Relaxed structures: amorphous SiO2/HfO2 with an oxide layer of 75% Ba and 25% Tl

Each slab has the added oxide between SiO2 below and HfO2 above. Learned potentials melted, quenched and relaxed it. DFT then relaxed only its middle, for up to 12 steps.

A slab (Ba6Hf24O103Si24Tl2), relaxed in r2SCAN:
159
Lattice="10.5 0 0 0 10.5 0 0 0 30" pbc="T T F"
O 2.688 8.373 5.396
O 5.634 8.903 5.436
O 8.114 7.74 5.493
O 8.917 5.226 5.728
O 0.233 7.231 5.717
O 9.83 2.774 5.94
O 7.098 3.295 6.144
O 2.514 5.866 6.066
Si 4.132 8.754 6.098
O 1.936 1.716 6.216
Si 9.237 6.753 6.156
Si 1.753 7.309 6.243
Si 7.04 8.724 6.24
O 4.581 2.198 6.406
Si 8.638 3.799 6.441
O 4.945 4.82 6.386
O 7.721 10.191 6.459
O 3.812 10.216 6.706
O 10.269 0.332 6.812
Si 0.407 1.832 6.768
Si 5.612 3.394 6.81
Si 3.354 1.25 6.917
Si 3.883 5.871 6.961
O 4.424 7.41 6.986
Si 8.854 0.055 7.572
O 9.16 6.843 7.779
O 6.888 8.104 7.761
O 1.863 7.658 7.863
O 8.757 3.938 8.068
O 0.353 2.418 8.306
O 8.46 1.379 8.422
O 5.71 3.415 8.414
O 3.043 1.366 8.486
O 3.432 5.638 8.516
Si 8.254 7.881 8.633
O 9.001 9.326 8.616
Si 9.342 2.672 8.899
Si 2.546 6.866 9.141
O 4.128 10.261 9.855
Si 3.253 1.091 9.995
Si 5.523 2.911 9.997
O 1.32 6.374 10.048
O 3.658 7.741 10.027
O 7.97 7.373 10.141
O 6.433 1.594 10.44
O 4.015 2.434 10.402
O 9.379 2.915 10.467
Si 4.325 9.001 10.807
O 2.028 0.704 10.995
O 5.641 4.15 11.061
O 3.16 5.103 11.322
O 5.874 9.338 11.265
O 8.768 5.264 11.475
Si 1.676 5.657 11.456
Si 8.342 6.818 11.633
Si 6.356 0.459 11.655
Si 9.629 3.915 11.715
O 0.683 4.45 11.777
Si 4.439 4.531 12.138
O 9.633 7.704 12.134
O 3.393 9.191 12.169
Si 2.238 10.346 12.363
O 7.648 0.266 12.57
O 5.079 0.919 12.572
O 1.576 6.839 12.585
O 7.267 6.899 12.825
O 0.916 9.517 12.813
O 3.905 3.249 12.982
O 9.411 3.202 13.107
Si 0.414 7.938 13.072
O 4.846 5.7 13.15
O 2.666 0.893 13.524
Si 4.126 1.764 13.582
Tl 6.634 9.118 14.044
Ba 9.567 1.126 14.381
Hf 6.392 5.852 14.488
O 0.364 7.69 14.632
O 7.145 4.18 14.782
Ba 10.086 4.997 14.833
Ba 3.162 7.761 14.792
O 4.587 1.791 15.079
O 7.832 6.793 15.657
O 4.806 6.107 15.88
O 0.721 2.82 16.049
O 3.833 9.53 16.423
Tl 6.454 2.634 16.507
O 8.778 1.615 16.834
Ba 2.908 1.617 16.93
O 9.375 4.715 17.295
Hf 8.045 6.125 17.461
Hf 10.141 2.75 17.685
O 6.491 5.071 17.911
Hf 4.61 5.845 17.852
O 5.84 7.612 18.178
Hf 4.374 9.139 18.201
O 3.75 4.083 18.381
O 3.203 7.327 18.466
O 0.491 0.99 18.588
O 5.716 0.005 18.899
O 8.343 7.383 18.986
Ba 8.342 0.158 19.121
O 1.124 3.66 19.176
O 3.022 10.371 19.152
O 9.065 2.919 19.649
Ba 6.495 3.628 20
Hf 1.321 0.079 20.134
Hf 2.914 3.601 20.14
O 4.82 5.938 20.091
Hf 6.384 7.301 20.162
O 10.273 9.198 20.203
O 4.279 2.134 20.403
Hf 3.207 7.198 20.538
O 10.171 5.699 20.59
O 4.791 8.611 20.56
Hf 9.369 7.506 20.705
Hf 5.15 0.414 20.764
Hf 10.358 3.789 20.753
O 6.86 1.423 21.006
O 1.623 1.995 21.03
O 2.319 5.359 21.02
O 7.412 5.783 21.026
O 7.552 8.711 21.051
O 2.115 8.787 21.069
O 3.499 0.144 22.656
O 8.748 0.146 22.655
O 8.746 3.646 22.655
O 3.494 3.654 22.653
O 3.501 7.146 22.653
O 8.749 7.149 22.652
O 6.223 0.146 22.847
O 6.22 3.648 22.849
O 0.976 7.149 22.845
O 0.973 0.148 22.851
O 0.97 3.647 22.85
O 6.224 7.149 22.852
Hf 2.086 1.898 23.14
Hf 7.337 1.898 23.139
Hf 2.088 5.398 23.137
Hf 7.336 5.398 23.139
Hf 2.092 8.899 23.139
Hf 7.341 8.898 23.14
Hf 4.756 0.146 24.237
Hf 10.004 0.145 24.239
Hf 4.749 3.648 24.237
Hf 10 3.646 24.239
Hf 4.754 7.147 24.239
Hf 10.006 7.147 24.234
O 3.46 1.903 24.608
O 8.709 1.898 24.612
O 3.457 5.401 24.613
O 8.709 5.401 24.61
O 3.465 8.897 24.613
O 8.715 8.899 24.613
O 0.649 1.896 24.666
O 5.899 1.896 24.662
O 0.65 5.398 24.66
O 5.899 5.396 24.663
O 0.656 8.896 24.662
O 5.906 8.899 24.664

A slab (Ba6Hf24O103Si24Tl2), relaxed in r2SCAN:
159
Lattice="10.5 0 0 0 10.5 0 0 0 30" pbc="T T F"
O 8.064 9.692 5.346
O 6.904 7.275 5.588
O 8.141 2.042 5.788
O 1.685 6.778 5.858
O 9.667 7.594 5.862
O 1.143 9.414 5.851
O 4.306 6.373 5.984
Si 8.178 8.204 6.052
O 1.596 1.596 6.165
O 2.412 4.269 6.226
Si 8.206 0.493 6.341
Si 0.683 7.931 6.386
O 10.346 3.455 6.54
Si 2.838 5.842 6.511
Si 5.647 7.048 6.64
Si 0.858 0.258 6.733
Si 1.409 3.101 6.798
O 9.749 0.4 6.856
Si 8.802 3.103 6.864
O 8.108 4.556 7.039
O 6.993 0.261 7.436
O 5.395 8.51 7.369
O 7.948 8.412 7.672
O 6.148 6.028 7.788
O 0.767 7.976 8.016
O 2.857 6.079 8.105
Si 6.639 9.309 8.105
O 8.52 2.298 8.261
O 1.36 10.481 8.256
O 1.627 2.932 8.385
Si 7.375 5.182 8.357
Si 0.899 9.18 9.107
O 6.852 3.969 9.29
O 8.484 5.957 9.27
Si 2.792 5.382 9.629
O 6.401 9.573 9.659
Si 7.936 2.56 9.784
O 2.351 8.808 9.82
Si 1.663 3.272 9.915
O 3.282 3.772 9.982
O 1.247 4.903 10.044
O 6.466 1.754 10.222
O 10.474 9.848 10.262
O 4.224 0.352 10.524
O 8.865 1.339 10.463
Si 5.882 0.282 10.602
O 0.958 2.124 10.786
O 8.659 3.734 10.845
Si 8.486 5.371 10.785
O 3.679 6.123 10.765
Si 3.266 9.57 10.919
Si 10.239 0.805 11.095
O 7.044 5.797 11.429
O 4.418 8.521 11.386
Ba 5.34 3.707 11.684
O 9.632 5.995 11.73
Si 3.99 7.126 12.039
O 6.352 10.418 12.122
O 2.264 9.829 12.165
O 10.223 0.76 12.667
O 0.072 8.207 12.836
O 2.608 7.323 12.854
Si 6.834 6.153 13.045
O 5.212 6.588 12.957
Si 9.621 6.896 13.126
Si 1.633 8.656 13.156
Ba 10.229 3.47 13.317
O 7.997 7.289 13.33
Si 6.337 0.638 13.553
O 5.542 1.982 13.608
O 6.921 4.795 13.845
O 10.155 6.007 14.31
O 1.73 9.143 14.648
O 7.122 0.041 14.733
Ba 9.686 10.102 15.276
O 9.284 2.325 15.418
O 1.184 3.36 15.456
Tl 1.413 6.696 16.015
Ba 6.898 2.916 16.096
Si 10.496 2.799 16.403
Ba 3.41 3.63 16.634
Tl 7.723 6.47 16.734
Ba 2.798 10.167 16.733
O 0.505 1.402 17.14
O 4.808 1.424 17.103
O 0.285 8.435 17.082
O 5.621 4.88 17.192
O 9.953 3.894 17.506
O 6.774 2.88 18.853
O 1.472 6.457 18.917
O 9.442 6.55 18.866
O 4.17 9.87 18.902
O 9.504 10.084 18.941
Hf 5.31 1.299 19.021
O 4.19 3.23 18.989
O 4.213 6.7 18.968
O 6.747 6.727 19.028
O 6.673 10.043 19.006
O 1.554 10.069 18.975
O 1.39 3.085 19.07
Hf 0.12 8.299 19.068
Hf 0.319 1.173 19.209
Hf 0.191 4.875 19.201
Hf 5.379 4.962 19.174
Hf 5.393 8.334 19.505
O 9.177 1.59 20.325
O 9.135 4.621 20.439
Hf 8.066 10.121 20.44
O 3.895 1.311 20.544
Hf 2.818 3.13 20.532
Hf 2.773 6.588 20.511
Hf 8.117 6.567 20.491
Hf 7.805 3.031 20.553
O 9.144 8.32 20.632
Hf 2.83 10.031 20.555
O 3.895 4.896 20.744
O 6.635 4.826 20.898
O 1.405 8.304 20.875
O 3.969 8.318 20.929
O 1.4 1.251 20.969
O 6.656 1.3 20.985
O 1.363 4.855 20.965
O 6.693 8.348 21.029
O 2.547 3.071 22.632
O 7.803 3.068 22.64
O 2.552 6.567 22.632
O 7.803 6.561 22.637
O 2.547 10.065 22.631
O 7.797 10.071 22.639
O 0.023 3.072 22.836
O 5.273 3.067 22.826
O 0.024 6.571 22.829
O 5.275 6.567 22.834
O 0.017 10.068 22.824
O 5.271 10.07 22.834
Hf 1.133 1.318 23.112
Hf 6.388 1.32 23.123
Hf 1.138 4.822 23.117
Hf 6.39 4.817 23.12
Hf 1.137 8.321 23.114
Hf 6.386 8.319 23.12
Hf 3.8 3.067 24.216
Hf 9.051 3.069 24.227
Hf 3.799 6.567 24.22
Hf 9.053 6.568 24.222
Hf 3.797 10.067 24.219
Hf 9.051 10.067 24.221
O 2.501 1.318 24.585
O 4.942 1.322 24.644
O 7.754 1.322 24.599
O 10.195 1.313 24.64
O 2.502 4.823 24.595
O 4.944 4.813 24.639
O 7.754 4.817 24.598
O 10.197 4.823 24.645
O 2.504 8.32 24.589
O 4.945 8.317 24.645
O 7.756 8.317 24.59
O 10.198 8.32 24.642

A slab (Ba6Hf24O103Si24Tl2), relaxed in r2SCAN:
159
Lattice="10.5 0 0 0 10.5 0 0 0 30" pbc="T T F"
O 3.106 8.949 5.386
O 0.48 10.253 5.415
O 5.95 8.423 5.537
O 4.925 0.256 5.867
O 8.492 9.428 5.974
O 8.967 1.576 6.115
Si 4.584 9.181 6.064
Si 1.683 9.349 6.109
O 7.892 6.78 6.212
Si 9.61 0.079 6.294
Si 7.364 8.308 6.381
O 0.907 7.991 6.503
O 6.48 2.259 6.63
O 8.209 4.13 6.806
O 10.202 5.732 6.925
Si 8.014 2.541 7.038
Si 5.309 1.259 7.071
Si 8.597 5.654 7.156
O 3.987 2.076 7.439
O 2.145 10.183 7.421
Si 0.682 6.831 7.581
O 4.511 8.769 7.658
O 10.131 0.107 7.851
O 2.105 6.207 7.953
O 7.072 8.589 7.965
O 5.833 0.377 8.334
Si 1.116 0.447 8.414
O 1.533 2.036 8.399
O 8.243 2.182 8.609
Si 3.064 2.583 8.637
Si 5.747 9.278 8.603
O 3.358 4.165 8.705
O 8.265 6.064 8.706
O 0.012 7.313 8.986
Si 2.675 5.5 9.272
Si 9.24 6.713 9.835
O 1.122 10.482 9.941
Si 8.896 2.05 10.072
O 10.113 3.119 10.117
O 3.694 6.46 10.058
O 5.548 8.816 10.111
O 3.527 2.257 10.208
O 1.459 5.01 10.203
O 9.347 0.614 10.583
O 8.486 7.77 10.777
Si 0.22 4.345 10.94
O 9.606 5.54 10.952
O 7.719 2.646 11.068
O 5.983 0.579 11.21
Si 0.252 10.38 11.383
Si 5.669 9.532 11.535
Si 3.822 3.029 11.612
Si 4.024 6.224 11.643
O 3.569 4.63 11.833
Si 6.609 1.849 11.942
O 1.53 9.314 11.91
O 5.375 2.903 12.073
O 5.489 6.455 12.147
Si 8.459 8.378 12.306
O 0.527 1.142 12.438
O 0.611 3.822 12.428
O 6.938 9.057 12.425
O 4.294 9.39 12.374
O 9.639 9.482 12.377
O 2.95 7.137 12.504
O 2.849 2.395 12.741
Si 2.778 8.77 12.699
Ba 7.356 5.03 12.793
Si 1.236 2.42 13.095
O 7.283 1.559 13.373
O 8.484 7.349 13.537
O 2.585 9.152 14.276
O 1.096 2.461 14.671
Ba 3.037 4.722 14.738
O 6.49 3.69 14.838
Si 6.82 2.109 14.908
Ba 5.911 9.006 14.981
Ba 9.89 0.333 15.105
O 5.6 1.107 15.315
O 1.271 6.456 15.469
O 4.069 6.92 15.55
O 8.12 1.889 15.845
Hf 2.308 8.018 15.857
Ba 9.382 6.907 16.115
Tl 3.505 1.518 16.292
O 8.215 9.27 16.537
O 0.805 8.905 16.947
O 4.269 4.533 17.034
O 6.429 7.6 17.178
O 3.684 8.668 17.302
Hf 4.674 6.696 17.452
Ba 7.293 3.575 17.685
Tl 0.639 3.642 17.826
O 9.236 5.243 18.323
Hf 7.43 9.041 18.3
O 2.914 6.076 18.57
O 2.242 0.246 18.727
O 5.882 10.375 18.677
O 5.793 5.452 18.795
Hf 0.716 9.248 18.939
O 9.31 9.996 18.889
Hf 4.069 4.214 18.999
Hf 3.961 9.518 19.106
O 5.245 2.651 19.235
O 2.539 3.129 19.549
O 0.261 7.407 19.52
O 5.039 7.898 19.499
O 7.821 7.518 19.681
O 7.77 2.134 19.784
O 0.187 2.165 19.786
O 2.454 8.474 19.979
Hf 9.318 6.043 20.078
Hf 6.041 1.196 20.297
Hf 2.001 1.437 20.339
Hf 2.136 6.528 20.328
Hf 9.227 0.938 20.352
Hf 6.124 6.505 20.404
O 4.069 0.313 20.745
O 0.601 5.244 20.823
O 4.048 5.398 20.815
O 0.584 10.367 20.839
O 7.615 5.177 20.875
O 7.502 10.331 20.894
O 2.315 1.19 22.471
O 5.816 1.19 22.475
O 9.316 1.191 22.474
O 2.317 6.442 22.48
O 5.816 6.438 22.477
O 9.319 6.442 22.477
O 2.319 3.914 22.669
O 5.818 3.911 22.671
O 9.319 3.914 22.674
O 2.319 9.163 22.672
O 5.819 9.161 22.669
O 9.318 9.163 22.671
Hf 0.569 5.029 22.962
Hf 4.069 5.028 22.96
Hf 7.569 5.026 22.959
Hf 0.567 10.277 22.956
Hf 4.07 10.275 22.954
Hf 7.569 10.277 22.958
Hf 2.318 2.439 24.057
Hf 5.818 2.439 24.061
Hf 9.318 2.439 24.06
Hf 2.317 7.692 24.065
Hf 5.818 7.69 24.061
Hf 9.318 7.691 24.062
O 0.568 1.144 24.427
O 4.068 1.144 24.425
O 7.569 1.143 24.432
O 0.567 6.396 24.436
O 4.07 6.394 24.433
O 7.569 6.394 24.43
O 0.571 3.585 24.484
O 4.068 3.585 24.485
O 7.567 3.585 24.486
O 0.567 8.838 24.484
O 4.069 8.836 24.485
O 7.566 8.836 24.485

A slab (Ba6Hf24O103Si24Tl2), relaxed in r2SCAN:
159
Lattice="10.5 0 0 0 10.5 0 0 0 30" pbc="T T F"
O 5.563 3.87 5.461
O 8.309 4.967 5.475
O 2.836 3.386 5.695
O 0.028 6.51 5.734
O 0.514 9.245 5.85
O 0.252 3.848 5.958
O 1.137 1.319 6.152
Si 7.028 4.199 6.162
Si 9.777 5.136 6.197
Si 4.324 3.213 6.337
O 6.629 0.207 6.355
O 9.182 0.542 6.374
O 7.637 2.713 6.371
Si 1.472 2.885 6.431
O 4.456 1.588 6.465
O 4.326 9.26 6.514
Si 0.607 7.782 6.564
Si 0.201 0.11 6.685
Si 5.103 0.162 6.907
Si 7.81 1.194 6.87
O 2.194 7.564 6.883
O 6.644 5.121 7.457
Si 3.623 8.075 7.453
O 4.559 6.758 7.667
O 4.365 4.037 7.759
O 9.522 5.233 7.784
O 10.154 7.907 7.888
O 1.792 2.909 8.023
Si 5.218 5.362 8.226
O 0.399 10.289 8.307
O 5.194 0.178 8.514
O 7.838 1.337 8.472
O 6.268 8.369 8.522
O 3.38 8.829 8.879
Si 10.381 8.952 9.12
Si 9.706 4.838 9.323
Si 5.074 9.283 9.279
O 8.712 3.594 9.46
Si 1.619 2.862 9.598
O 8.774 9.113 9.632
Si 7.831 2.266 9.795
O 0.892 4.378 9.797
O 5.306 5.431 9.801
Si 7.308 8.446 9.797
O 3.035 2.632 10.295
O 0.783 8.492 10.338
O 0.577 1.944 10.43
O 6.395 2.636 10.438
O 7.406 6.96 10.414
O 9.822 5.828 10.567
O 6.11 9.408 10.606
O 8.651 1.571 11.018
Si 6.109 6.13 11.045
Si 0.61 5.005 11.496
Si 10.01 2.214 11.661
Si 3.058 2.8 11.933
O 6.661 4.839 11.885
O 5.255 7.158 11.873
Si 6.158 3.28 11.963
Si 0.704 8.176 11.961
O 10.053 3.811 12.05
O 1.097 6.489 12.128
O 2.017 4.093 12.151
O 4.539 3.329 12.297
O 2.026 9.041 12.534
O 2.766 1.318 12.617
O 9.865 8.543 12.688
O 10.228 1.338 12.966
O 6.915 2.503 13.104
Ba 7.282 10.392 13.121
Si 2.546 10.351 13.439
Tl 8.108 6.809 13.508
Ba 3.528 6.581 13.553
O 3.85 9.827 14.22
O 1.361 0.149 14.528
Si 10.448 1.007 14.56
O 9.259 0.005 14.986
O 6.163 0.754 15.409
O 0.114 2.306 15.443
O 5.037 6.372 15.473
Ba 6.741 3.421 15.638
O 6.882 8.721 15.581
O 8.067 5.82 15.817
O 2.209 6.539 15.836
Ba 0.196 4.886 15.879
Hf 4.848 9.913 16.147
Tl 3.176 2.398 16.174
Ba 0.614 8.695 16.451
Hf 6.615 6.934 16.564
Hf 7.802 10.495 16.583
O 8.354 1.864 16.847
O 3.277 0.123 17.063
Hf 3.59 6.557 17.249
O 4.882 8.199 17.312
O 1.574 3.331 17.515
O 5.3 5.225 17.662
O 8.894 9.289 17.714
O 0.618 0.269 17.824
Hf 10.268 2.164 17.898
O 6.134 10.296 17.856
O 9.535 4.157 17.982
O 2.425 8.131 18.174
O 2.515 5.589 18.693
O 6.926 7.101 18.654
O 3.633 1.945 18.921
Hf 2.412 0.308 19.075
O 8.974 1.361 19.236
O 0.04 6.927 19.218
Hf 5.728 8.778 19.262
Hf 2.413 3.52 19.376
Hf 9.454 10.029 19.497
O 1.177 1.885 19.608
Ba 6.232 1.887 19.586
Hf 9.496 5.285 19.583
Hf 5.743 5.587 19.603
O 4.465 7.137 19.739
Hf 1.954 7.237 19.806
O 4.12 9.779 20.014
O 7.554 4.581 20.077
O 0.867 9.399 20.112
O 7.543 9.497 20.118
O 4.305 4.214 20.151
O 0.634 4.387 20.195
O 2.401 0.448 21.748
O 5.906 0.446 21.747
O 9.405 0.45 21.748
O 2.41 5.699 21.761
O 5.909 5.698 21.761
O 9.412 5.703 21.767
O 5.908 3.171 21.95
O 2.41 8.419 21.945
O 5.908 8.417 21.946
O 2.405 3.172 21.953
O 9.408 3.175 21.956
O 9.409 8.421 21.954
Hf 0.658 4.29 22.249
Hf 4.158 4.287 22.242
Hf 7.657 4.289 22.247
Hf 0.66 9.537 22.23
Hf 4.159 9.535 22.228
Hf 7.657 9.535 22.232
Hf 2.404 1.697 23.336
Hf 5.906 1.697 23.335
Hf 9.405 1.697 23.337
Hf 2.411 6.952 23.343
Hf 5.909 6.951 23.344
Hf 9.411 6.954 23.35
O 0.653 0.402 23.705
O 4.156 0.404 23.699
O 7.654 0.402 23.704
O 0.666 5.656 23.725
O 4.161 5.655 23.716
O 7.659 5.656 23.722
O 0.655 2.844 23.77
O 4.156 2.845 23.765
O 7.654 2.844 23.769
O 0.663 8.1 23.764
O 4.159 8.1 23.764
O 7.657 8.099 23.765

A slab (Ba6Hf24O103Si24Tl2), relaxed in r2SCAN:
159
Lattice="10.5 0 0 0 10.5 0 0 0 30" pbc="T T F"
O 8.124 0.929 5.428
O 9.106 3.44 5.628
O 7.974 6.078 5.572
O 7.489 8.835 5.645
O 5.513 0.102 5.741
O 0.269 1.223 5.7
Si 9.298 1.867 6.066
Si 7.098 10.354 6.089
O 2.879 0.58 6.24
O 4.642 2.486 6.332
Si 7.268 7.373 6.325
Si 8.251 4.642 6.35
O 5.643 7.14 6.365
O 6.774 4.021 6.55
O 1.047 9.253 6.504
Si 1.318 0.357 6.62
Si 4.408 0.924 6.624
O 4.247 4.987 6.587
O 2.831 7.26 6.684
Si 5.257 3.793 7.019
Si 4.265 6.544 7.007
Si 1.547 7.996 7.41
O 7.22 0.104 7.701
O 9.171 1.807 7.686
O 9.016 5.047 7.739
O 0.276 7.023 7.693
O 8.074 7.434 7.758
O 4.71 0.629 8.214
O 1.049 0.831 8.157
Si 9.333 6.546 8.313
O 5.75 8.758 8.518
O 5.366 3.629 8.631
O 4.401 6.579 8.629
Si 10.263 1.562 8.838
O 2.059 8.61 8.818
Si 6.03 10.327 8.755
O 2.837 3.448 9.191
O 0.227 3.002 9.368
Si 5.153 7.691 9.501
Si 4.337 3.708 9.875
O 9.345 6.569 9.932
O 9.746 0.606 10.054
O 6.279 0.391 10.224
Si 1.553 3.224 10.241
Si 2.571 8.478 10.348
O 6.315 7.083 10.414
O 4.189 8.586 10.422
O 4.143 5.011 10.828
O 3.775 0.538 10.881
O 5.045 2.718 10.954
O 2.497 7.03 11.089
Si 5.205 1.136 11.205
O 1.198 4.492 11.172
O 1.784 9.608 11.168
O 1.728 1.959 11.251
Si 9.29 7.162 11.439
O 9.404 8.762 11.391
Si 9.554 10.416 11.53
Si 2.393 0.524 11.738
Si 3.579 6.081 11.896
Si 6.375 7.337 12.011
O 8.094 0.363 12.066
O 0.003 6.552 12.328
O 7.897 6.721 12.278
O 6.365 8.851 12.514
Si 0.979 5.248 12.595
O 4.975 6.665 12.589
O 0.059 0.306 12.698
O 5.695 0.856 12.732
Si 6.939 10.316 13.041
O 2.558 5.552 13.057
O 2.764 0.544 13.276
O 0.306 4.437 13.784
Ba 1.079 2.004 14.346
Ba 8.231 4.764 14.597
O 7.298 10.216 14.566
Ba 9.683 9.134 14.914
Ba 4.136 9.931 15.083
O 8.495 6.981 15.448
O 3.259 7.571 15.817
O 1.806 0.339 16.247
O 2.878 3.036 16.541
Ba 1.481 5.226 16.452
O 9.433 4.072 16.621
O 5.986 5.976 16.615
Tl 8.848 1.561 16.82
O 5.896 8.672 16.99
Hf 7.573 7.296 17.13
Hf 4.479 7.116 17.202
O 8.999 8.765 17.392
Hf 2.191 1.664 17.664
Tl 1.445 8.639 17.822
O 0.362 2.475 18.2
Ba 5.293 3.791 18.152
O 4.113 0.607 18.401
O 3.59 5.729 18.392
O 7.977 5.805 18.502
O 7.659 2.917 18.552
Hf 9.394 4.086 18.65
O 0.325 5.54 18.666
O 7.392 0.303 18.88
Hf 5.617 9.663 18.883
O 0.225 10.457 18.932
O 4.371 8.101 19.069
O 7.11 8.223 19.316
Hf 8.969 9.44 19.294
O 2.41 2.36 19.665
O 1.982 7.722 20.134
Hf 0.518 1.397 20.294
Hf 7.562 1.787 20.307
Hf 3.64 6.553 20.292
O 9.409 7.814 20.341
O 5.614 2.452 20.358
O 9.417 2.717 20.354
Hf 0.494 6.463 20.415
Hf 7.571 6.54 20.373
Hf 3.918 1.285 20.454
O 5.666 5.769 20.649
O 9.123 5.282 20.835
O 5.425 10.305 20.785
O 2.169 0.216 20.935
O 9.076 0.245 20.886
O 2.162 5.28 20.905
O 0.394 1.285 22.502
O 3.894 1.292 22.499
O 7.394 1.292 22.501
O 0.398 6.535 22.506
O 3.895 6.543 22.503
O 7.394 6.545 22.506
O 0.396 4.009 22.696
O 3.895 4.017 22.699
O 7.398 4.019 22.694
O 0.395 9.259 22.687
O 3.896 9.266 22.701
O 7.394 9.266 22.699
Hf 2.145 5.131 22.989
Hf 5.646 5.135 22.984
Hf 9.148 5.133 22.988
Hf 2.144 10.379 22.98
Hf 5.644 10.383 22.986
Hf 9.146 10.382 22.982
Hf 0.394 2.542 24.087
Hf 3.894 2.544 24.085
Hf 7.395 2.548 24.083
Hf 0.395 7.796 24.085
Hf 3.894 7.794 24.09
Hf 7.394 7.798 24.09
O 2.143 1.249 24.452
O 5.642 1.254 24.456
O 9.144 1.252 24.454
O 2.143 3.691 24.517
O 5.647 3.695 24.509
O 9.145 3.694 24.514
O 2.147 6.502 24.46
O 5.643 6.504 24.458
O 9.145 6.504 24.459
O 2.14 8.944 24.512
O 5.645 8.946 24.518
O 9.148 8.946 24.51

A slab (Ba6Hf24O103Si24Tl2), relaxed in r2SCAN:
159
Lattice="10.5 0 0 0 10.5 0 0 0 30" pbc="T T F"
O 7.371 4.934 5.483
O 4.651 5.591 5.455
O 1.428 1.684 5.73
O 9.384 2.866 5.724
O 2.756 3.813 5.691
O 6.246 7.569 5.669
O 9.777 0.232 5.994
Si 6.162 5.963 5.972
O 4.251 1.66 6.157
Si 10.389 1.69 6.298
O 6.855 2.518 6.334
Si 8.045 3.649 6.311
Si 3.29 5.213 6.273
O 2.093 6.323 6.286
O 6.211 10.37 6.295
Si 2.782 2.344 6.379
O 8.3 8.687 6.443
O 0.492 8.458 6.633
Si 6.706 8.83 6.615
Si 5.757 1.38 6.77
Si 9.676 9.382 6.878
Si 1.117 7.121 7.324
O 6.214 5.723 7.577
O 8.59 4.231 7.751
O 3.717 4.89 7.803
O 10.267 6.33 7.81
O 10.495 1.789 7.93
O 2.528 2.356 7.997
O 6.161 8.542 8.112
O 5.701 1.542 8.383
O 9.468 9.701 8.449
O 0.676 4.146 8.615
Si 9.78 4.975 8.576
Si 5.046 5.304 8.609
O 2.06 7.514 8.595
Si 1.121 2.605 8.771
O 5.189 3.926 9.496
O 7.97 7.656 9.63
Si 6.335 7.867 9.566
Si 5.203 2.281 9.744
O 5.273 6.552 9.655
Si 9.184 8.788 9.761
O 2.148 9.944 9.891
Si 1.746 8.336 10.047
O 9.351 5.062 10.129
O 3.808 1.595 10.158
O 1.243 1.933 10.208
O 0.11 8.184 10.176
Si 2.417 0.879 10.597
O 5.847 8.731 10.839
O 8.612 9.819 10.843
O 6.08 2.121 11.114
O 2.494 7.707 11.282
Ba 3.24 5.362 11.467
Si 10.074 4.899 11.614
O 1.062 4.43 11.666
O 2.399 0.87 12.207
Tl 7.026 5.878 12.215
O 9.871 6.382 12.263
O 9.131 3.795 12.45
Si 8.577 9.999 12.431
Si 5.7 8.941 12.462
Si 5.741 2.717 12.623
O 5.216 4.204 12.628
O 9.068 1.015 12.66
O 4.41 9.878 12.764
O 7.051 9.744 12.967
O 9.586 8.953 13.145
Si 3.539 0.637 13.341
Si 8.749 2.465 13.314
O 5.441 7.611 13.316
O 4.632 1.839 13.473
O 7.11 2.518 13.503
Si 9.818 7.371 13.582
O 8.543 6.799 14.387
Ba 2.98 8.145 14.445
O 0.654 7.225 14.451
O 2.786 0.3 14.699
O 9.419 2.462 14.758
Tl 3.124 4.097 15.508
Ba 10.016 4.893 15.499
Ba 0.518 0.929 15.949
Ba 6.721 7.548 15.851
Ba 6.668 1.768 16.176
O 4.494 8.568 16.512
O 7.918 4.088 16.672
O 8.063 9.838 16.73
O 1.155 3.304 16.937
O 4.668 3.358 16.945
Hf 4.5 9.044 18.345
O 5.855 0.212 18.352
O 9.897 5.391 18.405
O 2.578 7.779 18.4
O 10.18 0.112 18.462
O 6.283 5.491 18.506
O 9.873 8.084 18.475
O 6.499 8.186 18.471
O 2.749 10.384 18.486
Hf 8.055 4.285 18.552
O 2.842 4.911 18.65
Hf 8.214 9.358 18.56
Hf 0.923 3.997 18.755
Hf 4.783 4.058 18.755
Hf 1.117 9.032 18.975
O 6.66 2.886 19.058
O 9.492 2.913 19.107
O 1.331 2.365 19.878
O 4.32 2.416 19.859
Hf 6.098 1.21 19.999
Hf 10.011 1.279 20.043
Hf 2.833 6.482 20.027
O 4.523 7.715 20.002
Hf 2.874 1.073 20.101
Hf 9.781 6.667 20.084
Hf 6.368 6.805 20.07
O 8.067 0.341 20.217
O 8.137 7.872 20.332
O 1.021 5.208 20.528
O 8.099 5.306 20.489
O 1.071 7.72 20.454
O 4.599 5.253 20.56
O 1.102 10.403 20.588
O 4.547 10.43 20.597
O 2.824 1.143 22.197
O 6.318 1.142 22.191
O 9.827 1.145 22.189
O 2.824 6.392 22.194
O 6.322 6.393 22.193
O 9.825 6.396 22.191
O 2.822 3.87 22.387
O 6.319 3.871 22.382
O 9.821 3.873 22.384
O 2.824 9.118 22.385
O 6.32 9.121 22.389
O 9.824 9.125 22.385
Hf 1.071 4.99 22.677
Hf 4.571 4.99 22.678
Hf 8.071 4.99 22.677
Hf 1.075 10.241 22.678
Hf 4.572 10.239 22.682
Hf 8.072 10.238 22.676
Hf 2.821 2.405 23.779
Hf 6.32 2.404 23.772
Hf 9.821 2.404 23.772
Hf 2.822 7.654 23.776
Hf 6.322 7.654 23.777
Hf 9.823 7.657 23.773
O 1.072 1.115 24.148
O 8.073 1.115 24.142
O 1.072 6.367 24.145
O 4.571 6.365 24.149
O 8.073 6.365 24.145
O 4.573 1.116 24.151
O 1.069 3.556 24.202
O 4.572 3.557 24.204
O 8.069 3.554 24.198
O 1.072 8.808 24.203
O 4.571 8.806 24.209
O 8.072 8.806 24.202
